Relaxed structures: Cd3Pt on amorphous HfSiO4

The learned potential PET-MAD made the oxide and the electrode by melting and quenching. DFT then relaxed the atoms toward forces of 0.1 eV/Å.

A periodic stack of oxide and electrode (Cd46Hf19O76Pt15Si19), relaxed in r2SCAN:
175
Lattice="10.5 0 0 0 10.5 0 0 0 27.4289" pbc="T T T"
O 6.993 5.179 0.089
Si 6.296 6.654 0.197
O 3.035 8.129 0.241
Si 2.743 9.732 0.231
O 4.982 3.562 0.328
Si 6.599 3.636 0.393
Si 3.408 3.911 0.432
O 3.014 5.472 0.716
O 7.344 7.739 0.72
Si 10.211 10.232 0.844
O 6.559 0.059 0.879
O 10.374 6.174 0.866
O 3.87 0.057 1.032
O 1.366 10.185 1.04
O 5.127 6.707 1.324
Si 3.529 6.94 1.291
O 10.027 1.186 1.544
O 9.532 9.064 1.668
O 2.841 3.065 1.759
O 7.298 3.172 1.751
Si 5.233 0.226 1.889
O 0.207 3.454 2.089
Hf 7.627 9.037 2.187
Hf 1.34 1.514 2.635
Hf 0.151 5.373 2.635
Hf 8.934 2.582 2.676
O 2.992 7.362 2.724
O 5.152 1.519 2.794
O 5.528 9.414 2.836
O 8.101 0.406 3.124
Si 3.057 3.757 3.291
O 2.08 5.041 3.371
O 4.595 4.066 3.509
O 9.033 4.566 3.634
O 2.021 0.132 3.742
O 7.587 8.199 3.989
O 10.344 1.814 4.121
O 2.338 2.592 4.13
O 0.402 6.806 4.064
O 7.761 2.448 4.441
Hf 5.572 2.597 4.514
Hf 2.749 6.647 4.623
Si 7.806 0.784 4.662
Hf 5.397 9.127 4.9
O 4.706 7.234 4.976
O 6.294 0.526 5.092
Hf 2.701 0.895 5.494
Hf 8.484 4.384 5.573
Si 7.889 7.79 5.556
O 3.484 5.158 5.713
O 7.435 6.242 5.736
Si 0.089 6.942 5.679
O 3.773 9.754 5.674
O 8.919 0.424 5.752
Si 10.104 1.571 5.761
O 4.257 2.082 5.785
O 6.389 4.01 5.804
O 9.431 8.056 5.94
O 10.011 5.532 6.181
Hf 5.343 5.7 6.239
O 1.591 7.345 6.157
O 6.775 8.664 6.322
O 0.937 1.025 6.439
O 9.51 2.903 6.425
Cd 3.134 4.109 8.008
Cd 4.358 0.314 8.223
Cd 2.54 7.168 8.481
Cd 5.982 8.476 8.66
Cd 2.033 1.584 8.816
Pt 5.039 5.952 8.788
Cd 6.093 3.437 8.895
Cd 6.993 0.603 9.299
Cd 9.881 0.036 9.401
Cd 0.744 4.06 9.512
Cd 7.699 5.987 9.811
Cd 0.033 7.156 9.806
Cd 8.649 2.726 10.314
Pt 8.048 8.797 10.407
Cd 1.774 9.521 10.902
Cd 4.067 7.433 10.99
Cd 4.581 4.566 11.211
Pt 0.821 1.626 11.298
Pt 6.146 2.262 11.424
Pt 9.723 4.912 11.521
Cd 3.525 1.398 11.931
Cd 6.042 10.076 12.006
Pt 9.462 7.484 12.279
Cd 9.376 10.25 12.389
Cd 6.732 7.289 12.454
Cd 1.874 4.139 12.647
Cd 7.286 4.46 12.884
Cd 1.544 7.319 13.027
Pt 3.534 9.215 12.983
Cd 9.86 2.73 13.277
Pt 4.455 3.348 13.693
Cd 4.408 6.168 13.925
Cd 1.296 0.465 13.958
Cd 6.778 1.77 14.025
Cd 9.908 5.694 14.286
Cd 8.459 8.624 14.623
Pt 5.66 8.546 14.759
Cd 4.234 0.585 14.904
Pt 9.082 0.737 15.027
Pt 2.077 5.66 15.22
Pt 8.464 3.594 15.419
Cd 7.146 6.204 15.459
Cd 2.546 3.012 15.595
Cd 2.907 8.416 15.626
Cd 5.676 3.769 16.062
Cd 6.914 0.071 16.461
Pt 2.067 0.516 16.635
Cd 10.223 9.441 16.765
Cd 0.112 4.685 16.929
Cd 10.263 1.925 17.2
Pt 1.036 7.16 17.276
Cd 3.586 6.006 17.597
Cd 5.87 8.181 17.574
Cd 4.53 0.291 18.091
Pt 6.271 5.588 18.092
Cd 8.836 6.93 18.149
Cd 8.098 3.64 18.171
Cd 1.953 9.202 18.752
Cd 2.367 2.027 18.877
Cd 4.914 3.381 18.949
O 9.24 4.158 20.406
O 9.152 6.89 20.941
Si 8.476 5.383 21.148
O 1.831 2.638 21.173
O 10.054 1.364 21.289
Cd 1.546 9.956 21.319
O 6.926 5.3 21.494
Hf 10.478 3.266 21.704
O 7.652 0.567 22.103
O 3.828 4.001 22.178
O 6.027 2.618 22.526
Si 2.704 2.944 22.522
Si 9.833 6.902 22.453
Si 9.131 0.996 22.555
O 9.436 5.267 22.638
O 0.906 7.115 22.696
Hf 5.638 4.55 22.811
Si 6.438 1.158 23.007
O 5.271 0.074 23.124
O 9.166 2.573 23.214
O 1.399 3.718 23.296
O 8.979 7.892 23.384
O 3.063 1.731 23.546
O 9.796 10.487 23.586
O 1.905 9.568 23.795
O 6.473 7.448 23.873
O 4.443 5.816 24.008
Hf 1.961 7.514 24.33
O 6.893 4.467 24.391
Hf 3.738 10.469 24.365
O 7.206 1.444 24.489
Si 7.869 7.908 24.576
O 3.94 8.255 24.556
Si 5.116 7.101 24.686
Hf 8.211 3.285 24.949
Hf 0.458 10.344 25.158
Hf 1.163 3.635 25.298
O 1.41 5.796 25.339
O 7.566 9.313 25.302
O 0.462 1.819 25.37
O 0.548 8.162 25.605
O 8.442 6.867 25.671
O 9.794 4.349 25.783
O 5.042 0.299 25.857
Hf 6.876 0.38 26.242
O 5.523 6.991 26.245
O 2.442 10.279 26.167
Hf 10.204 6.386 26.37
O 2.636 3.396 26.569
O 7.268 2.611 26.694
O 9.682 10.317 26.765

A periodic stack of oxide and electrode (Cd46Hf19O76Pt15Si19), relaxed in r2SCAN:
175
Lattice="10.5 0 0 0 10.5 0 0 0 27.0061" pbc="T T T"
Hf 5.881 3.182 0.006
O 9.023 8.198 0.077
O 9.248 0.616 0.29
O 5.522 6.769 0.28
O 6.365 9.165 0.497
Si 5.453 -0.001 0.682
O 4.197 4.407 0.733
O 1.935 8.577 0.686
Hf 2.368 0.226 1.09
O 2.261 6.216 1.27
O 0.313 3.834 1.397
O 9.187 6.082 1.403
Si 5.841 7.86 1.391
O 2.83 2.053 1.477
Hf 2.245 3.965 1.598
O 6.734 3.999 1.705
Si 9.479 0.769 1.912
O 5.275 0.445 2.186
O 4.495 8.288 2.158
O 0.592 0.55 2.3
Hf 9.133 4.159 2.409
O 7.025 7.509 2.376
O 8.937 2.165 2.489
Hf 8.882 8.012 2.513
O 8.748 9.949 2.487
Hf 2.482 7.681 2.661
O 2.708 9.764 2.932
Si 6.071 4.357 3.177
O 5.194 5.741 3.177
O 0.521 7.874 3.241
O 2.395 4.149 3.516
O 5.271 3.108 3.776
O 10.085 5.007 3.896
Hf 4.862 9.905 3.9
O 7.442 4.63 4.048
Hf 1.57 0.386 4.283
O 3.179 6.897 4.303
Si 4.784 6.644 4.522
O 8.874 8.042 4.492
O 1.153 2.201 4.737
O 5.363 8.153 4.714
Si 10.453 8.108 4.823
O 6.116 0.474 4.916
O 3.499 0.564 4.892
Si 2.066 3.53 4.987
O 0.605 9.504 5.291
Hf 5.035 2.1 5.492
Si 10.37 5.306 5.464
O 5.347 5.737 5.728
O 0.31 6.858 5.755
O 3.373 3.202 5.855
O 1.181 4.501 5.933
Hf 7.083 4.821 6.115
O 9.077 4.891 6.322
O 6.472 3.06 6.468
Cd 7.943 0.169 6.679
Cd 5.907 8.748 7.638
Cd 4.357 0.588 8.207
Cd 10.078 1.02 8.232
Cd 8.044 7.126 8.292
Cd 3.103 3.05 8.372
Cd 5.093 6.092 8.6
Cd 9.034 4.392 8.865
Cd 1.366 5.365 8.986
Cd 3.56 8.522 9.346
Cd 0.444 8.756 9.273
Cd 6.905 0.336 9.589
Pt 1.969 0.409 9.569
Cd 6.105 3.441 9.752
Cd 0.83 2.757 10.269
Pt 9.7 6.614 10.289
Pt 8.576 2.305 10.474
Pt 3.636 4.769 10.494
Pt 4.071 1.863 10.862
Pt 1.919 7.043 10.995
Cd 7.51 8.28 11.321
Pt 5.046 9.81 11.387
Cd 10.062 0.335 11.612
Cd 7.901 4.989 11.586
Cd 4.49 7.06 11.907
Cd 2.259 9.653 12.081
Pt 10.253 8.174 12.316
Cd 6.904 1.295 12.42
Pt 2.312 3.294 12.502
Cd 5.109 3.937 12.614
Cd 9.998 3.165 12.843
Cd 1.133 5.78 13.221
Cd 3.904 1.123 13.613
Pt 8.425 9.697 13.641
Pt 1.146 1.057 13.889
Cd 8.601 6.816 14.043
Cd 5.774 8.918 13.98
Pt 7.6 3.997 14.096
Pt 5.886 6.13 14.167
Cd 3.446 6.832 14.842
Cd 0.508 8.952 14.798
Cd 9.034 1.619 15.008
Pt 6.246 0.978 15.066
Cd 1.754 3.49 15.173
Cd 5.192 3.58 15.594
Cd 9.506 4.503 15.886
Pt 1.083 6.369 16.072
Cd 7.928 9.647 16.333
Cd 1.568 0.669 16.504
Cd 6.673 6.804 16.716
Cd 4.526 10.359 16.802
Cd 3.165 4.806 17.289
Cd 2.535 8.384 17.279
Cd 7.068 2.016 17.419
Cd 9.626 7.871 17.535
Cd 9.707 0.452 18.219
Cd 1.16 2.725 18.364
Cd 5.784 4.523 18.491
Cd 0.234 5.382 18.502
Cd 8.819 3.21 19.221
Cd 8.029 6.078 19.3
O 2.439 2.023 20.334
O 3.116 8.331 20.512
O 4.998 3.121 20.722
O 4.523 0.478 20.806
Si 3.928 1.963 20.97
O 7.704 2.297 21.222
O 1.665 6.015 21.312
Si 2.931 7.018 21.38
O 4.317 6.183 21.509
Hf 1.331 1.731 22.001
Hf 3.782 9.597 21.972
Hf 6.381 3.358 22.114
O 9.992 1.387 22.219
O 7.909 9.636 22.188
O 5.502 8.733 22.498
O 1.783 10.269 22.475
Hf 8.175 0.992 22.627
O 3.47 2.03 22.595
O 1.403 3.697 22.648
O 6.666 5.445 22.569
Si 1.145 5.276 22.672
Si 5.103 5.803 22.866
O 2.758 7.764 22.888
O 10.185 5.76 23.06
O 4.639 4.278 23.218
Si 6.943 8.828 23.196
O 6.176 1.661 23.274
O 7.708 7.528 23.703
O 8.155 3.618 23.817
Hf 8.395 5.714 23.828
O 2.262 5.555 23.91
O 4.675 6.748 24.109
O 3.749 10.133 24.092
O 1.582 1.69 24.209
Hf 3.145 3.354 24.162
Si 3.054 6.975 24.363
Hf 1.609 10.011 24.478
O 6.816 9.709 24.633
O 8.421 1.201 24.718
Hf 5.256 0.66 24.803
O 10.2 9.615 24.805
Si 8.593 2.758 25.156
O 2.169 8.087 25.235
O 4.471 2.4 25.356
O 10.143 2.927 25.544
Si 1.067 2.241 25.703
O 5.577 4.745 25.741
O 8.642 5.844 25.747
Hf 8.631 9.88 25.935
O 2.102 3.436 25.99
O 3.259 6.303 26.056
O 1.337 0.757 26.37
O 7.719 3.213 26.392
O 0.507 6.553 26.433
O 6.223 1.084 26.725
Si 4.631 5.597 26.715
Si 9.455 6.617 26.889
Si 1.937 7.168 26.864
O 4.046 10.363 26.876

A periodic stack of oxide and electrode (Cd46Hf19O76Pt15Si19), relaxed in r2SCAN:
175
Lattice="10.5 0 0 0 10.5 0 0 0 27.7398" pbc="T T T"
O 9.62 3.518 0.008
Si 9.242 8.793 0.322
O 2.234 3.09 0.436
Hf 7.872 4.135 0.637
O 5.835 7.553 0.605
O 8.964 10.398 0.581
O 1.568 0.311 0.794
O 4.636 1.727 1.025
Hf 0.48 4.343 1.111
O 2.923 7.845 1.128
O 7.464 2.092 1.527
Si 7.935 0.506 1.658
O 9.101 7.928 1.675
Hf 2.485 1.635 1.844
Hf 5.045 8.914 1.773
O 6.585 10.138 1.768
O 6.132 4.449 1.934
O 9.132 5.012 1.98
O 0.979 6.147 2.336
O 0.739 2.754 2.467
Si 2.304 7.117 2.473
Hf 5.652 2.567 2.658
O 3.58 10.211 2.663
O 3.606 6.294 3.023
O 8.825 0.414 3.083
O 3.658 2.857 3.191
Hf 9.426 6.675 3.16
O 1.682 8.474 3.251
O 5.65 7.998 3.449
Hf 5.556 5.814 3.464
O 1.748 0.82 3.849
O 7.509 6.346 3.826
Si 2.485 9.801 3.808
O 5.747 1.102 3.95
Hf 10.285 2.053 4.146
O 9.046 8.427 4.307
O 8.519 2.861 4.384
O 6.039 3.848 4.428
Si 8.883 10.018 4.487
Hf 2.905 2.622 5.035
O 10.009 5.776 5.039
Hf 6.955 7.918 5.214
O 3.099 9.387 5.219
O 9.975 0.39 5.286
O 0.933 3.163 5.347
O 7.462 9.972 5.266
Si 7.294 3.296 5.366
O 2.135 6.744 5.364
O 5.291 6.426 5.464
Hf 5.657 0.503 5.774
O 3.19 4.256 6.025
O 3.884 1.4 6.13
Hf 3.768 7.664 6.069
O 6.797 2.073 6.317
O 7.894 4.48 6.293
Hf 1.391 5.251 6.27
O 5.465 8.949 6.285
Si 8.989 5.691 6.351
O 8.122 7.038 6.585
O 10.122 5.299 7.463
Cd 4.814 4.884 7.565
Cd 1.104 8.758 8.02
Cd 10.035 0.537 8.125
Cd 2.574 1.275 8.441
Pt 2.896 6.762 8.471
Cd 8.993 3.424 8.802
Cd 5.441 1.807 8.941
Cd 4.012 9.354 8.919
Cd 8.802 8.511 9.296
Cd 2.184 4.212 9.407
Pt 6.516 4.228 9.523
Cd 5.385 6.765 9.763
Cd 0.387 6.597 9.924
Pt 0.548 2.136 10.079
Cd 6.471 9.958 10.541
Cd 8.123 5.952 10.852
Cd 9.463 0.281 11.211
Cd 4.662 3.92 11.367
Cd 6.98 2.09 11.496
Cd 2.238 0.551 11.589
Cd 3.926 8.625 11.712
Cd 2.521 6.06 11.76
Cd 9.804 3.619 12.039
Pt 2.121 3.26 12.121
Pt 8.194 8.497 12.1
Pt 10.199 6.325 12.642
Cd 6.002 6.716 12.745
Pt 7.209 4.206 13.089
Cd 1.2 8.393 13.357
Cd 6.04 9.775 13.542
Cd 4.345 2.067 13.714
Pt 4.295 4.857 13.87
Pt 3.212 10.095 14.025
Cd 9.464 10.255 14.028
Cd 1.621 5.049 14.347
Cd 1.274 1.75 14.437
Cd 8.46 7.508 14.625
Cd 7.663 2.08 14.72
Cd 9.331 4.727 14.843
Cd 3.731 7.374 14.874
Cd 6.364 4.995 15.643
Pt 7.447 10.051 15.881
Cd 3.618 3.3 16.279
Cd 1.537 9.854 16.307
Cd 4.726 10.415 16.329
Pt 9.712 1.201 16.442
Pt 0.811 3.604 16.498
Cd 6.161 7.914 16.924
Pt 8.518 6.263 17.059
Cd 0.974 6.292 17.297
Pt 3.288 8.066 17.444
Cd 9.368 8.833 17.433
Cd 8.833 3.615 17.833
Cd 7.171 1.242 17.946
Pt 6.003 3.686 18.031
Cd 4.038 5.551 17.967
Cd 1.21 1.605 18.312
Cd 4.122 2.054 18.981
Cd 6.923 5.97 19.289
Cd 2.988 10.012 19.362
Cd 4.736 7.807 19.874
O 0.818 4.826 20.667
O 9.1 6.7 21.019
O 7.888 9.575 21.034
O 3.329 3.529 21.135
O 8.836 4.073 21.077
Si 9.878 5.298 21.326
O 5.764 0.718 21.698
Si 2.077 4.418 21.665
O 8.224 1.653 21.844
O 6.35 3.571 21.805
Si 7.32 0.3 21.929
Si 7.909 3.223 22.103
Hf 4.817 2.459 22.153
O 2.614 5.841 22.234
Hf 8.156 8.002 22.26
O 1.468 3.537 22.911
O 10.195 5.371 22.89
O 2.497 8.349 23.002
O 6.505 7.282 23.067
O 2.819 1.389 23.448
O 7.571 10.086 23.428
Si 2.607 6.821 23.512
O 8.251 3.607 23.649
O 9.491 7.745 23.7
O 3.955 3.58 23.84
O 5.91 1.971 24.021
Si 2.449 2.891 24.001
Hf 2.972 9.954 24.02
Si 10.191 6.351 24.157
O 4.085 6.624 24.226
Si 5.704 6.706 24.348
O 4.83 9.683 24.416
O 1.301 6.514 24.497
O 6.349 5.16 24.559
Hf 6.329 0.254 24.874
Si 7.893 4.511 24.944
O 9.119 5.562 25.17
O 1.929 3.144 25.5
Hf 5.238 3.392 25.461
O 6.102 7.447 25.717
O 2.164 9.659 25.675
O 7.267 3.53 26.128
O 4.399 1.679 26.157
O 3.977 4.406 26.57
Si 2.427 4.011 26.825
O 6.448 0.496 26.862
O 8.079 8.332 27.02
Si 6.869 7.26 27.155
O 1.423 5.188 27.262
Si 4.939 0.806 27.425
O 7.45 5.781 27.378
O 0.207 8.558 27.456
Hf 2.046 9.217 27.591
O 4.182 9.909 27.724
